Relaxed structures from a DFT study of C on In's site at the P core of the 30° Shockley partial in InP (F-43m)

They can include metastable forms and reference structures, such as a clean host or a free molecule. Learned potentials proposed many of the starting structures, and made any amorphous part.

The defect in the dipole's cell (CIn287P288, charge -2, net moment 1 μB), relaxed in r2SCAN:
576
Lattice="22.3452 -20.4671 0.9988 21.172 20.4671 -0.9253 0 0 16.707" pbc="T T T"
P 13.01 9.779 -0.414
In 15.437 10.626 -0.279
In 29.902 10.638 -0.325
P 17.889 6.377 -0.238
P 25.14 6.375 -0.191
In 20.306 7.221 -0.195
In 27.544 7.225 -0.248
P 20.292 9.78 -0.202
P 27.507 9.778 -0.238
In 22.706 10.632 -0.192
P 15.474 13.191 -0.245
In 17.9 14.043 -0.161
In 25.127 14.047 -0.169
In 25.209 3.819 -0.138
P 22.717 13.187 -0.14
P 17.979 16.602 -0.061
P 25.131 16.593 -0.047
In 20.409 17.47 -0.032
In 27.991 -2.981 0.225
P 10.779 -3.86 0.319
In 11.06 -6.417 0.387
P 32.979 -3.742 0.367
In 32.953 -6.324 0.48
P 8.703 -7.302 0.681
In 6.348 -2.984 0.854
In 35.421 -2.928 0.856
P 6.372 -0.431 1.025
P 42.961 -0.438 1.127
In 4.055 0.467 1.055
In 40.569 0.424 1.183
P 35.62 -0.394 1.29
P 4.412 3.004 1.265
In 6.898 3.757 1.315
P 6.936 6.337 1.417
In 35.923 3.896 1.521
P 35.966 6.448 1.553
In 9.369 7.177 1.596
P 11.877 2.904 1.711
P 33.52 3.131 1.694
P 14.24 6.37 1.75
In 31.148 7.299 1.713
P 31.128 9.841 1.746
In 11.798 10.663 1.655
In 14.281 3.803 1.822
P 28.763 6.392 1.834
In 16.662 7.218 1.84
P 16.656 9.781 1.821
P 9.865 -0.679 1.855
P 19.163 2.964 1.933
In 28.823 3.832 1.891
P 21.517 6.368 1.901
In 23.928 7.218 1.899
P 23.901 9.774 1.898
In 19.076 10.629 1.885
In 26.309 10.626 1.862
P 19.099 13.189 1.932
P 26.293 13.176 1.917
P 31.264 -0.452 1.978
P 26.424 2.97 1.954
In 21.575 3.81 1.958
In 21.517 14.045 1.956
P 16.876 -0.43 2.109
P 24.169 -0.444 2.092
In 12.151 0.362 2.072
In 19.284 0.408 2.09
In 26.568 0.415 2.063
P 21.562 16.602 2.067
In 23.973 17.475 2.057
P 14.525 -3.816 2.229
P 21.912 -3.839 2.228
In 16.959 -2.985 2.203
In 24.326 -2.996 2.249
P 19.531 -17.482 2.304
In 21.941 -16.62 2.259
P 22.009 -14.06 2.334
In 24.429 -13.215 2.34
P 19.574 -7.235 2.324
In 21.985 -6.393 2.315
P 29.233 -3.841 2.346
In 33.508 0.664 2.337
In 17.199 -13.185 2.392
P 24.448 -10.654 2.361
P 17.198 -10.633 2.405
In 19.605 -9.789 2.358
In 26.874 -9.819 2.408
P 26.86 -7.256 2.37
In 14.702 -6.361 2.388
In 29.281 -6.401 2.45
In 31.653 -2.951 2.391
P 31.732 -10.703 2.55
In 12.346 -9.733 2.524
P 12.285 -7.167 2.513
P 34.168 -7.223 2.596
In 9.939 -3.107 2.628
In 7.516 -6.423 2.776
In 36.603 -6.402 2.831
P 7.528 -3.891 2.897
P 36.666 -3.84 2.928
In 39.116 -3.008 3.034
In 7.829 0.38 2.994
P 2.947 -0.433 3.159
In 0.57 0.438 3.197
P 39.371 -0.457 3.256
In 36.98 0.378 3.36
P 8.122 2.917 3.432
P 37.096 2.964 3.573
In 34.766 7.301 3.648
In 10.582 3.709 3.736
P 10.584 6.302 3.718
In 32.379 3.992 3.811
P 32.344 6.519 3.803
In 12.999 7.204 3.82
P 13.009 9.783 3.766
P 15.519 2.966 3.95
P 17.884 6.37 3.943
In 27.554 7.236 3.926
P 27.523 9.789 3.939
In 15.434 10.633 3.9
In 29.924 10.66 3.851
P 15.461 13.199 3.934
P 30.034 2.971 3.966
In 17.94 3.81 4.011
In 25.208 3.818 4.034
P 25.148 6.375 3.983
In 20.302 7.217 3.985
P 20.286 9.777 3.976
In 22.7 10.63 3.989
P 22.71 13.188 4.04
In 17.889 14.041 4.024
In 25.119 14.051 4.018
In 30.12 0.39 4.104
P 22.806 2.964 4.052
P 17.947 16.6 4.136
P 25.16 16.609 4.128
P 27.73 -0.452 4.187
P 20.555 -0.44 4.162
In 15.639 0.413 4.191
In 22.951 0.41 4.164
In 20.369 17.466 4.166
P 23.129 -17.47 4.35
P 18.251 -3.833 4.282
In 20.665 -2.993 4.29
P 13.212 -0.436 4.3
In 18.317 -16.626 4.399
In 25.557 -16.612 4.356
P 25.633 -14.053 4.437
In 20.798 -13.208 4.426
P 20.812 -10.648 4.445
In 23.228 -9.803 4.444
P 23.206 -7.245 4.411
In 18.349 -6.384 4.403
In 25.626 -6.408 4.445
P 25.56 -3.851 4.355
In 13.468 -2.982 4.406
In 27.978 -2.996 4.406
P 18.389 -14.064 4.466
In 28.07 -13.235 4.492
P 28.098 -10.664 4.507
In 15.986 -9.781 4.495
P 15.945 -7.231 4.452
P 32.995 -3.729 4.543
P 13.579 -10.619 4.577
In 30.526 -9.807 4.617
P 30.537 -7.229 4.558
In 11.116 -6.37 4.668
In 32.957 -6.315 4.655
P 8.732 -7.262 4.836
P 11.082 -3.804 4.762
In 6.402 -3.007 5.005
In 35.465 -2.969 5.03
P 6.65 -0.448 5.127
In 33.592 0.658 5.136
In 4.244 0.431 5.208
P 42.875 -0.44 5.333
In 40.489 0.43 5.395
P 4.433 2.99 5.438
P 35.838 -0.468 5.494
In 6.881 3.815 5.496
P 6.933 6.381 5.596
In 35.948 3.909 5.675
P 35.97 6.459 5.726
In 9.37 7.199 5.777
In 11.8 10.672 5.833
P 11.836 2.884 5.911
P 33.563 3.109 5.87
P 14.229 6.356 5.933
In 31.138 7.3 5.912
P 31.131 9.838 5.928
In 14.267 3.785 6.015
In 28.811 3.832 6.033
P 28.756 6.39 6.01
In 16.655 7.212 6.019
P 16.652 9.776 5.997
In 26.315 10.626 6.037
P 19.19 2.976 6.11
P 26.414 2.968 6.128
In 21.599 3.82 6.135
P 21.528 6.376 6.077
In 23.939 7.222 6.072
P 23.906 9.777 6.073
In 19.074 10.625 6.063
P 19.099 13.185 6.109
P 26.305 13.176 6.092
In 21.516 14.044 6.138
P 16.971 -0.438 6.231
P 31.465 -0.38 6.181
In 19.358 0.423 6.237
P 21.575 16.603 6.238
In 23.986 17.478 6.234
P 24.142 -0.449 6.275
In 26.531 0.413 6.259
In 21.922 -16.613 6.441
P 21.903 -3.839 6.394
In 17.104 -2.99 6.399
In 24.319 -3.001 6.422
P 19.509 -17.476 6.483
P 22.001 -14.053 6.514
In 24.419 -13.2 6.522
P 24.446 -10.641 6.539
In 19.604 -9.787 6.533
P 19.57 -7.233 6.495
P 26.866 -7.243 6.547
In 21.982 -6.393 6.49
P 14.723 -3.863 6.453
P 29.256 -3.817 6.519
In 12.092 0.383 6.498
In 17.204 -13.183 6.564
P 17.196 -10.631 6.578
In 26.874 -9.807 6.586
In 14.76 -6.412 6.564
In 29.291 -6.382 6.625
In 31.68 -2.906 6.566
P 31.733 -10.688 6.728
In 12.381 -9.833 6.694
P 12.372 -7.296 6.678
P 34.167 -7.217 6.775
In 9.917 -3.098 6.942
In 7.538 -6.449 6.951
In 36.603 -6.401 7.024
P 7.524 -3.909 7.074
P 36.656 -3.843 7.141
In 39.1 -2.993 7.237
P 2.984 -0.426 7.269
In 0.598 0.437 7.327
In 7.667 0.438 7.307
P 39.306 -0.437 7.486
In 36.916 0.462 7.616
P 8.091 2.963 7.608
P 9.933 -0.627 7.741
P 37.094 3.019 7.763
In 34.762 7.281 7.84
In 10.572 3.731 7.944
P 10.579 6.319 7.896
P 13.012 9.791 7.942
In 32.361 3.91 7.961
P 32.351 6.462 7.974
In 12.999 7.213 8.002
In 29.92 10.654 8.033
P 15.558 2.974 8.121
P 29.995 3.003 8.134
P 17.899 6.39 8.119
In 27.553 7.228 8.109
P 27.522 9.782 8.116
In 15.441 10.632 8.08
P 15.478 13.196 8.113
In 30.171 0.454 8.211
P 22.815 2.971 8.236
In 17.967 3.834 8.184
In 25.218 3.823 8.217
P 25.147 6.378 8.163
In 20.317 7.23 8.161
P 20.294 9.787 8.154
In 22.708 10.636 8.167
P 22.717 13.192 8.219
In 17.905 14.046 8.203
In 25.129 14.044 8.197
P 27.776 -0.435 8.336
In 15.859 0.433 8.339
P 17.991 16.604 8.309
P 25.16 16.596 8.305
P 13.527 -0.489 8.412
P 20.55 -0.431 8.355
In 22.946 0.416 8.356
In 20.426 17.468 8.36
P 23.131 -17.47 8.518
In 25.559 -16.614 8.524
P 18.311 -3.836 8.501
P 25.563 -3.841 8.53
In 20.707 -2.985 8.485
In 18.328 -16.611 8.59
P 18.389 -14.05 8.649
P 25.632 -14.054 8.608
In 20.799 -13.2 8.61
P 20.813 -10.64 8.624
In 23.229 -9.796 8.626
P 23.206 -7.237 8.589
In 18.366 -6.389 8.591
In 25.629 -6.401 8.623
In 13.568 -3.046 8.571
In 27.985 -2.982 8.575
In 28.065 -13.224 8.679
P 28.094 -10.656 8.688
In 15.988 -9.799 8.681
P 15.968 -7.25 8.651
P 30.531 -7.226 8.736
P 32.977 -3.738 8.722
P 13.579 -10.637 8.792
In 30.522 -9.802 8.796
In 11.2 -6.567 8.822
In 32.952 -6.319 8.834
P 11.258 -4.061 8.815
P 8.755 -7.279 9.011
In 6.386 -3.002 9.188
In 35.42 -2.924 9.212
P 6.415 -0.441 9.325
In 4.082 0.464 9.411
P 42.955 -0.437 9.503
In 40.564 0.428 9.548
P 35.618 -0.391 9.645
P 4.413 3.006 9.62
In 6.874 3.822 9.693
P 6.929 6.385 9.783
In 35.924 3.894 9.88
P 35.966 6.444 9.918
P 10.016 -0.678 9.986
P 33.519 3.13 10.05
In 9.369 7.203 9.962
In 11.8 10.673 10.012
P 11.899 2.914 10.058
P 14.251 6.383 10.105
In 31.146 7.306 10.071
P 31.134 9.849 10.109
In 14.304 3.817 10.182
In 28.824 3.836 10.248
P 28.764 6.397 10.194
In 16.673 7.23 10.199
P 16.667 9.793 10.178
In 19.089 10.641 10.244
In 26.329 10.648 10.214
P 31.26 -0.451 10.333
P 19.19 2.983 10.292
P 26.426 2.974 10.311
In 21.598 3.829 10.314
P 21.533 6.386 10.257
In 23.944 7.236 10.253
P 23.92 9.792 10.251
P 19.119 13.201 10.292
P 26.336 13.199 10.266
In 21.54 14.058 10.324
In 12.282 0.389 10.444
In 19.363 0.43 10.447
In 26.57 0.418 10.419
P 21.644 16.614 10.44
P 16.982 -0.427 10.473
P 24.172 -0.439 10.45
In 24.09 17.465 10.466
In 21.939 -16.617 10.622
P 21.92 -3.832 10.593
In 17.12 -2.979 10.595
In 24.334 -2.993 10.607
P 19.528 -17.477 10.661
P 22.005 -14.057 10.692
In 24.426 -13.212 10.704
P 24.444 -10.65 10.719
In 19.605 -9.786 10.716
P 26.854 -7.254 10.728
P 19.577 -7.232 10.687
In 14.76 -6.412 10.749
In 21.988 -6.388 10.673
P 14.754 -3.869 10.661
P 29.226 -3.839 10.7
In 31.647 -2.95 10.744
In 33.504 0.664 10.693
In 17.198 -13.184 10.751
P 17.197 -10.632 10.769
In 26.87 -9.817 10.773
In 29.276 -6.398 10.805
P 31.732 -10.684 10.905
In 12.381 -9.805 10.913
P 12.373 -7.272 10.943
In 10.112 -3.151 10.883
P 34.168 -7.215 10.95
In 7.571 -6.41 11.121
In 36.604 -6.397 11.187
P 7.658 -3.872 11.179
In 7.912 0.407 11.225
P 36.665 -3.836 11.283
In 39.115 -3.007 11.394
P 2.989 -0.437 11.519
P 39.364 -0.456 11.616
In 0.601 0.432 11.555
In 36.975 0.379 11.718
P 8.164 2.925 11.746
P 37.095 2.964 11.933
In 34.771 7.291 12.024
In 10.628 3.716 12.117
P 10.594 6.31 12.062
P 13.014 9.789 12.118
In 32.378 3.994 12.166
P 32.345 6.521 12.158
In 13.007 7.21 12.179
In 29.942 10.722 12.21
P 15.533 2.968 12.302
P 30.034 2.972 12.322
P 17.899 6.384 12.298
P 25.16 6.394 12.339
In 20.316 7.235 12.341
In 27.563 7.265 12.284
P 20.31 9.796 12.332
P 27.545 9.822 12.294
In 15.439 10.639 12.256
In 22.727 10.656 12.346
P 15.467 13.204 12.287
P 22.816 2.978 12.411
In 17.946 3.823 12.365
In 25.217 3.834 12.392
P 22.765 13.217 12.397
In 17.895 14.045 12.378
In 25.183 14.093 12.379
P 27.728 -0.451 12.545
P 20.573 -0.43 12.542
In 15.685 0.411 12.524
In 22.965 0.422 12.53
In 30.117 0.392 12.46
P 17.964 16.603 12.485
In 20.393 17.463 12.512
P 13.309 -0.473 12.599
P 23.141 -17.474 12.706
In 25.571 -16.622 12.723
P 18.3 -3.83 12.705
P 25.558 -3.848 12.718
In 13.42 -3.044 12.675
In 20.7 -2.984 12.676
In 18.316 -16.624 12.758
P 18.387 -14.06 12.827
P 25.637 -14.061 12.796
In 20.796 -13.205 12.785
P 20.81 -10.645 12.805
In 23.225 -9.799 12.803
P 23.204 -7.24 12.771
In 18.36 -6.382 12.777
In 25.625 -6.405 12.805
In 27.977 -2.995 12.764
In 28.075 -13.242 12.879
P 28.099 -10.669 12.872
In 15.994 -9.78 12.868
P 15.961 -7.234 12.85
P 30.534 -7.227 12.913
P 32.99 -3.729 12.895
P 13.595 -10.636 12.981
In 30.524 -9.805 12.978
In 32.954 -6.315 13.01
In 11.16 -6.191 12.967
P 11.043 -3.669 13.144
P 8.793 -7.198 13.194
P 4.219 -3.822 13.444
In 6.732 -2.99 13.409
In 35.458 -2.969 13.382
P 6.774 -0.425 13.414
In 4.33 0.41 13.547
In 33.589 0.658 13.491
P 42.884 -0.442 13.679
In 40.497 0.43 13.745
P 35.833 -0.469 13.849
P 4.469 2.971 13.79
In 6.939 3.73 13.874
In 35.949 3.906 14.037
P 6.955 6.319 13.957
P 35.974 6.455 14.099
In 9.378 7.184 14.131
P 11.824 2.777 14.231
P 33.563 3.109 14.223
In 11.799 10.667 14.186
P 14.229 6.336 14.279
In 31.141 7.316 14.262
P 16.657 9.776 14.349
P 31.13 9.855 14.281
In 14.217 3.744 14.356
In 28.812 3.84 14.387
P 21.541 6.391 14.431
P 28.759 6.4 14.363
In 16.647 7.207 14.371
In 23.953 7.252 14.425
P 23.945 9.815 14.428
In 19.079 10.629 14.415
In 26.357 10.699 14.389
P 31.464 -0.381 14.535
P 19.187 2.981 14.466
P 26.416 2.974 14.483
In 21.596 3.831 14.489
P 19.112 13.19 14.458
P 26.402 13.27 14.452
In 21.531 14.051 14.482
In 24.041 17.473 14.55
P 16.946 -0.429 14.608
P 24.143 -0.445 14.643
In 11.756 0.104 14.64
In 19.334 0.425 14.604
In 26.532 0.418 14.619
P 21.614 16.609 14.574
P 19.515 -17.477 14.836
In 21.929 -16.617 14.795
P 14.643 -3.83 14.81
P 21.91 -3.836 14.781
In 17.035 -2.981 14.769
In 24.324 -2.996 14.791
P 22.003 -14.057 14.867
In 17.204 -13.179 14.927
In 24.421 -13.203 14.877
P 24.448 -10.643 14.893
In 19.606 -9.784 14.897
In 26.876 -9.809 14.947
P 19.573 -7.231 14.87
P 26.868 -7.245 14.903
In 14.726 -6.369 14.932
In 21.983 -6.39 14.855
P 29.257 -3.818 14.875
In 31.68 -2.907 14.921
P 17.199 -10.627 14.952
P 12.324 -7.218 15.022
In 29.291 -6.383 14.981
P 31.734 -10.699 15.081
In 12.364 -9.761 15.054
P 34.165 -7.221 15.126
In 7.657 -6.296 15.319
In 36.601 -6.403 15.374
P 36.653 -3.844 15.488
P 7.897 -3.707 15.635
In 39.096 -2.993 15.576
P 3.016 -0.429 15.593
In 7.752 0.248 15.702
In 0.625 0.433 15.661
P 39.308 -0.44 15.832
In 36.917 0.457 15.968
P 8.15 2.817 15.974
C 9.494 -2.983 16.091
P 37.098 3.013 16.119
P 9.768 -1.247 16.236
P 10.584 6.286 16.242
In 34.754 7.308 16.194
In 10.601 3.687 16.252
In 32.363 3.914 16.313
P 32.351 6.466 16.322
In 12.998 7.198 16.342
P 15.524 2.96 16.466
P 29.997 3.005 16.485
In 17.933 3.816 16.532
In 30.174 0.457 16.565
P 22.805 2.966 16.589
P 13.336 -0.443 16.68
P 20.521 -0.433 16.722
P 27.781 -0.435 16.69
In 15.704 0.404 16.672
In 22.923 0.411 16.716
In 13.249 -2.983 16.798
In 20.663 -2.986 16.849
P 23.146 -17.475 16.867
In 18.33 -16.615 16.941
In 25.576 -16.623 16.867
P 23.213 -7.241 16.945
P 18.255 -3.828 16.867
P 25.572 -3.842 16.889
P 18.393 -14.055 17.003
P 25.64 -14.062 16.955
In 28.081 -13.251 17.025
In 20.802 -13.203 16.961
P 28.1 -10.677 17.039
P 20.818 -10.645 16.979
In 15.976 -9.774 17.04
In 23.232 -9.798 16.979
P 15.936 -7.223 17.018
In 18.342 -6.38 16.95
In 25.632 -6.4 16.977
P 13.564 -10.602 17.142
In 30.524 -9.813 17.149
P 30.533 -7.235 17.089
